Relaxed structures: R-3m LiCoO2(10-14) on P63/mmc MoSe2(0001)

4 cells of LiCoO2(10-14) on 7 of MoSe2(0001), with [1-210] along [1-100]; the film is strained by +2.7% and +2.3% in the plane and −1.5% along its normal. The learned potential PET-MAD placed the film on the substrate, for up to three pairs of terminations. DFT then relaxed up to 6 Å on each side of the interface, with the rest of the substrate held and the rest of the film rigid, and the same atoms of each slab alone.

The interface (36 Co, 36 Li, 28 Mo, 72 O and 56 Se atoms), relaxed in r2SCAN+rVV10:
228
Lattice="0 5.733 0 -11.5849 -2.8665 0 0 0 56" pbc="T T F"
Se -9.925 -1.911 7.283
Se -11.58 0.955 7.283
Se -8.27 0.955 7.283
Se -4.96 0.955 7.283
Se -1.65 0.955 7.283
Se -6.615 3.822 7.283
Se -3.305 3.822 7.283
Mo -11.582 -0.956 8.938
Mo -8.272 -0.956 8.938
Mo -4.962 -0.956 8.938
Mo -9.927 1.91 8.938
Mo -6.617 1.91 8.938
Mo -3.307 1.91 8.938
Mo -1.652 4.777 8.938
Se -9.928 -1.912 10.586
Se -11.583 0.954 10.586
Se -8.273 0.954 10.586
Se -4.963 0.954 10.586
Se -1.653 0.954 10.586
Se -6.617 3.821 10.586
Se -3.308 3.821 10.586
Se -8.275 -0.956 13.871
Se -4.965 -0.956 13.871
Se -9.93 1.911 13.871
Se -6.62 1.911 13.871
Se -3.31 1.911 13.871
Se 0 1.911 13.871
Se -1.655 4.777 13.871
Mo -9.93 -1.911 15.531
Mo -8.275 0.955 15.531
Mo -4.965 0.956 15.531
Mo -1.655 0.956 15.531
Mo -6.62 3.822 15.531
Mo -3.31 3.822 15.531
Mo 0 3.822 15.531
Se -8.275 -0.956 17.19
Se -4.965 -0.956 17.19
Se -9.93 1.911 17.19
Se -6.62 1.911 17.19
Se -3.31 1.911 17.19
Se 0 1.911 17.19
Se -1.655 4.777 17.19
Se -9.93 -1.911 20.434
Se -8.275 0.955 20.434
Se -4.965 0.956 20.434
Se -1.655 0.956 20.434
Se -6.62 3.822 20.434
Se -3.31 3.822 20.434
Se 0 3.822 20.434
Mo -8.275 -0.956 22.094
Mo -4.965 -0.956 22.094
Mo -9.93 1.911 22.094
Mo -6.62 1.911 22.094
Mo -3.31 1.911 22.094
Mo 0 1.911 22.094
Mo -1.655 4.777 22.094
Se -9.93 -1.911 23.753
Se -8.275 0.955 23.753
Se -4.965 0.956 23.753
Se -1.655 0.956 23.753
Se -6.62 3.822 23.753
Se -3.31 3.822 23.753
Se 0 3.822 23.753
Se -11.582 -0.971 26.984
Se -8.27 -0.966 26.986
Se -4.967 -0.966 27
Se -9.934 1.893 26.986
Se -6.616 1.892 26.999
Se -3.308 1.896 26.999
Se -1.665 4.762 26.992
Mo -9.927 -1.925 28.639
Mo -8.281 0.939 28.649
Mo -1.642 0.939 28.648
Mo -6.622 3.808 28.648
Mo -0.007 3.802 28.643
Mo -4.961 0.937 28.662
Mo -3.319 3.808 28.656
Se -11.549 -0.97 30.313
Se -8.275 -0.974 30.293
Se -4.987 -0.974 30.331
Se -9.961 1.905 30.293
Se -6.617 1.902 30.303
Se -3.288 1.896 30.294
Se -1.664 4.761 30.296
Co -11.017 -0.992 33.012
Li -8.239 -1 33.04
Co -5.207 -0.993 32.992
O -9.749 0.434 33.006
O -3.96 0.449 33
Co -10.98 1.875 33.033
Li -8.216 1.867 33.04
Li -2.439 1.862 33.036
O -9.749 3.318 33.011
O -3.959 3.299 33.006
Li -2.426 4.727 33.031
O -6.519 0.44 33.065
O -0.726 0.437 33.063
Co -5.206 1.873 33.054
O -6.518 3.308 33.066
O -0.725 3.314 33.061
O -11.16 -0.992 34.872
O -5.367 -0.993 34.864
Li -3.736 0.416 34.949
Co -0.856 0.44 34.95
O -11.17 1.874 34.876
O -5.377 1.873 34.888
Co -0.856 3.308 34.949
O -7.934 -0.994 35.024
Li -9.526 0.426 34.95
Co -6.648 0.437 34.951
O -7.936 1.873 35.024
O -2.142 1.873 35.021
Li -9.529 3.309 34.952
Co -6.648 3.309 34.952
Li -3.735 3.305 34.951
O -2.144 4.74 35.022
Li -10.981 -0.999 36.929
Co -8.074 -0.994 36.919
Li -5.19 -1.002 36.927
O -6.78 0.439 36.873
O -0.987 0.44 36.871
Li -10.98 1.867 36.933
Co -8.074 1.873 36.919
Li -5.188 1.864 36.935
Co -2.281 1.873 36.917
O -6.78 3.307 36.873
O -0.987 3.306 36.87
Co -2.281 4.739 36.919
O -9.37 0.439 36.97
O -3.577 0.439 36.97
O -9.37 3.305 36.97
O -3.578 3.306 36.97
O -8.212 -0.991 38.823
O -8.212 1.876 38.823
O -2.42 1.876 38.823
O -2.42 4.742 38.823
O -10.797 -1 38.925
O -5.005 -1 38.925
Co -9.505 0.438 38.874
Li -6.609 0.441 38.874
Co -3.712 0.438 38.874
Li -0.816 0.441 38.874
O -10.797 1.867 38.925
O -5.005 1.867 38.925
Co -9.505 3.305 38.874
Li -6.609 3.308 38.874
Co -3.712 3.305 38.874
Li -0.816 3.308 38.874
Co -10.935 -0.995 40.832
Li -8.039 -0.992 40.832
Co -5.143 -0.995 40.832
O -9.642 0.442 40.781
O -3.85 0.442 40.781
Co -10.935 1.871 40.832
Li -8.039 1.874 40.832
Co -5.143 1.871 40.832
Li -2.246 1.874 40.832
O -9.642 3.309 40.781
O -3.85 3.309 40.781
Li -2.246 4.741 40.832
O -6.435 0.434 40.883
O -0.643 0.434 40.883
O -6.435 3.3 40.883
O -0.643 3.3 40.883
O -11.073 -0.991 42.738
O -5.28 -0.991 42.738
O -11.073 1.876 42.738
O -5.28 1.876 42.738
O -7.866 -1 42.841
Li -9.469 0.441 42.79
Co -6.573 0.438 42.79
Li -3.677 0.441 42.79
Co -0.78 0.438 42.79
O -7.866 1.867 42.841
O -2.073 1.867 42.841
Li -9.469 3.308 42.79
Co -6.573 3.305 42.79
Li -3.677 3.308 42.79
Co -0.78 3.305 42.79
O -2.073 4.733 42.841
Li -10.899 -0.992 44.748
Co -8.003 -0.995 44.748
Li -5.107 -0.992 44.748
O -6.711 0.442 44.696
O -0.918 0.442 44.696
Li -10.899 1.874 44.748
Co -8.003 1.871 44.748
Li -5.107 1.874 44.748
Co -2.211 1.871 44.748
O -6.711 3.309 44.696
O -0.918 3.309 44.696
Co -2.211 4.738 44.748
O -9.296 0.434 44.799
O -3.503 0.434 44.799
O -9.296 3.3 44.799
O -3.503 3.3 44.799
O -8.137 -0.996 46.653
Co -9.421 0.436 46.718
Li -6.594 0.441 46.734
Co -3.629 0.436 46.718
Li -0.802 0.441 46.734
O -8.137 1.87 46.653
O -2.345 1.87 46.653
Co -9.421 3.302 46.718
Li -6.594 3.308 46.734
Co -3.629 3.302 46.718
Li -0.802 3.308 46.734
O -2.345 4.737 46.653
O -10.698 -0.998 46.792
O -4.905 -0.998 46.792
O -10.698 1.868 46.792
O -4.905 1.868 46.792
Co -10.885 -0.998 48.606
Co -5.093 -0.998 48.606
O -9.568 0.435 48.624
O -3.776 0.435 48.624
Co -10.885 1.869 48.606
Co -5.093 1.869 48.606
O -9.568 3.301 48.624
O -3.776 3.301 48.624
Li -7.873 -0.99 48.701
O -6.334 0.436 48.689
O -0.542 0.436 48.689
Li -7.873 1.877 48.701
Li -2.081 1.877 48.701
O -6.334 3.302 48.689
O -0.542 3.302 48.689
Li -2.081 4.743 48.701

The strained slab of R-3m LiCoO2(10-14) alone (36 Co, 36 Li and 72 O atoms), relaxed in r2SCAN+rVV10:
144
Lattice="0 5.733 0 -11.5849 -2.8665 0 0 0 28.8" pbc="T T F"
O -9.732 0.433 6.543
O -3.94 0.434 6.543
O -9.732 3.3 6.543
O -3.94 3.301 6.543
Co -10.966 -1 6.629
Li -8.191 -0.992 6.555
Co -5.173 -0.999 6.629
O -6.486 0.434 6.623
O -0.693 0.433 6.623
Co -10.966 1.867 6.629
Li -8.191 1.875 6.555
Co -5.173 1.867 6.629
Li -2.399 1.881 6.555
O -6.486 3.3 6.623
O -0.693 3.3 6.623
Li -2.398 4.748 6.555
O -11.154 -1 8.455
O -5.362 -0.999 8.455
Li -9.486 0.435 8.503
Co -6.638 0.434 8.519
Li -3.694 0.436 8.504
Co -0.845 0.434 8.519
O -11.154 1.867 8.455
O -5.362 1.867 8.455
Li -9.487 3.302 8.503
Co -6.638 3.301 8.519
Li -3.694 3.303 8.503
Co -0.845 3.3 8.519
O -7.924 -0.999 8.583
O -7.924 1.867 8.583
O -2.132 1.867 8.583
O -2.132 4.734 8.583
O -6.77 0.434 10.435
O -0.977 0.434 10.435
O -6.77 3.301 10.435
O -0.977 3.301 10.435
Li -10.963 -0.999 10.498
Co -8.063 -0.999 10.483
Li -5.17 -0.999 10.498
O -9.357 0.434 10.534
O -3.565 0.434 10.534
Li -10.962 1.867 10.498
Co -8.063 1.868 10.483
Li -5.17 1.868 10.498
Co -2.27 1.868 10.483
O -9.357 3.301 10.534
O -3.565 3.3 10.534
Co -2.27 4.734 10.483
O -8.199 -0.996 12.387
Co -9.491 0.433 12.439
Li -6.595 0.436 12.439
Co -3.699 0.433 12.439
Li -0.803 0.436 12.439
O -8.199 1.87 12.387
O -2.406 1.87 12.387
Co -9.491 3.3 12.439
Li -6.595 3.303 12.439
Co -3.699 3.3 12.439
Li -0.803 3.303 12.439
O -2.406 4.737 12.387
O -10.784 -1.005 12.49
O -4.992 -1.005 12.49
O -10.784 1.862 12.49
O -4.992 1.862 12.49
O -9.629 0.437 14.345
O -3.837 0.437 14.345
O -9.629 3.304 14.345
O -3.837 3.304 14.345
Co -10.922 -1 14.397
Li -8.025 -0.997 14.397
Co -5.129 -1 14.397
O -6.422 0.429 14.448
O -0.629 0.428 14.448
Co -10.922 1.866 14.397
Li -8.025 1.869 14.397
Co -5.129 1.866 14.397
Li -2.233 1.869 14.397
O -6.422 3.295 14.448
O -0.629 3.295 14.448
Li -2.233 4.736 14.397
O -11.059 -0.996 16.303
O -5.267 -0.996 16.303
O -11.059 1.87 16.303
O -5.267 1.87 16.303
O -7.852 -1.005 16.406
Li -9.456 0.436 16.355
Co -6.559 0.433 16.354
Li -3.663 0.436 16.355
Co -0.767 0.433 16.354
O -7.852 1.862 16.406
O -2.06 1.862 16.406
Li -9.456 3.303 16.355
Co -6.559 3.3 16.354
Li -3.663 3.303 16.355
Co -0.767 3.3 16.354
O -2.06 4.728 16.406
Li -10.886 -0.997 18.312
Co -7.99 -1 18.312
Li -5.093 -0.997 18.312
O -6.697 0.437 18.261
O -0.905 0.437 18.261
Li -10.886 1.869 18.312
Co -7.99 1.866 18.312
Li -5.093 1.869 18.312
Co -2.197 1.866 18.312
O -6.697 3.304 18.261
O -0.905 3.304 18.261
Co -2.197 4.733 18.312
O -9.282 0.428 18.363
O -3.49 0.428 18.363
O -9.282 3.295 18.363
O -3.49 3.295 18.363
O -8.124 -1.001 20.217
O -8.124 1.865 20.217
O -2.331 1.865 20.217
O -2.331 4.732 20.217
Co -9.408 0.431 20.283
Li -6.581 0.436 20.299
Co -3.615 0.431 20.283
Li -0.788 0.436 20.299
Co -9.408 3.297 20.283
Li -6.581 3.302 20.299
Co -3.615 3.297 20.283
Li -0.788 3.302 20.299
O -10.684 -1.003 20.356
O -4.892 -1.003 20.356
O -10.684 1.863 20.356
O -4.892 1.863 20.356
Co -10.872 -1.003 22.171
Co -5.079 -1.003 22.171
O -9.555 0.43 22.188
O -3.762 0.43 22.188
Co -10.872 1.864 22.171
Co -5.079 1.864 22.171
O -9.555 3.296 22.188
O -3.762 3.296 22.188
Li -7.86 -0.995 22.266
O -6.321 0.431 22.253
O -0.528 0.431 22.253
Li -7.86 1.872 22.266
Li -2.068 1.872 22.266
O -6.321 3.297 22.253
O -0.528 3.297 22.253
Li -2.068 4.738 22.266
